Relaxed surfaces of Zr2Pd9Hg (P4/mmm)

Miller indices refer to the conventional cell with roughly a = 4.0 Å, c = 12.2 Å. A slab's termination, or an adsorbate's site, needn't be the most stable one. Unless it was free, the lattice is the bulk crystal's, which may come from another functional.

A (001) slab (1 Hg, 9 Pd and 2 Zr atoms), relaxed in r2SCAN with the first 4 atoms held:
12
Lattice="4.0064 0 0 0 4.0064 0 0 0 24.9419" pbc="T T F"
Zr 0 0 11.468
Pd 2.003 2.003 11.548
Pd 2.003 0 13.513
Pd 0 2.003 13.513
Hg 0 0 7.397
Pd 2.003 2.003 7.641
Pd 2.003 0 9.591
Pd 0 2.003 9.591
Pd 2.003 2.003 15.495
Zr 0 0 15.56
Pd 2.003 0 17.403
Pd 0 2.003 17.403
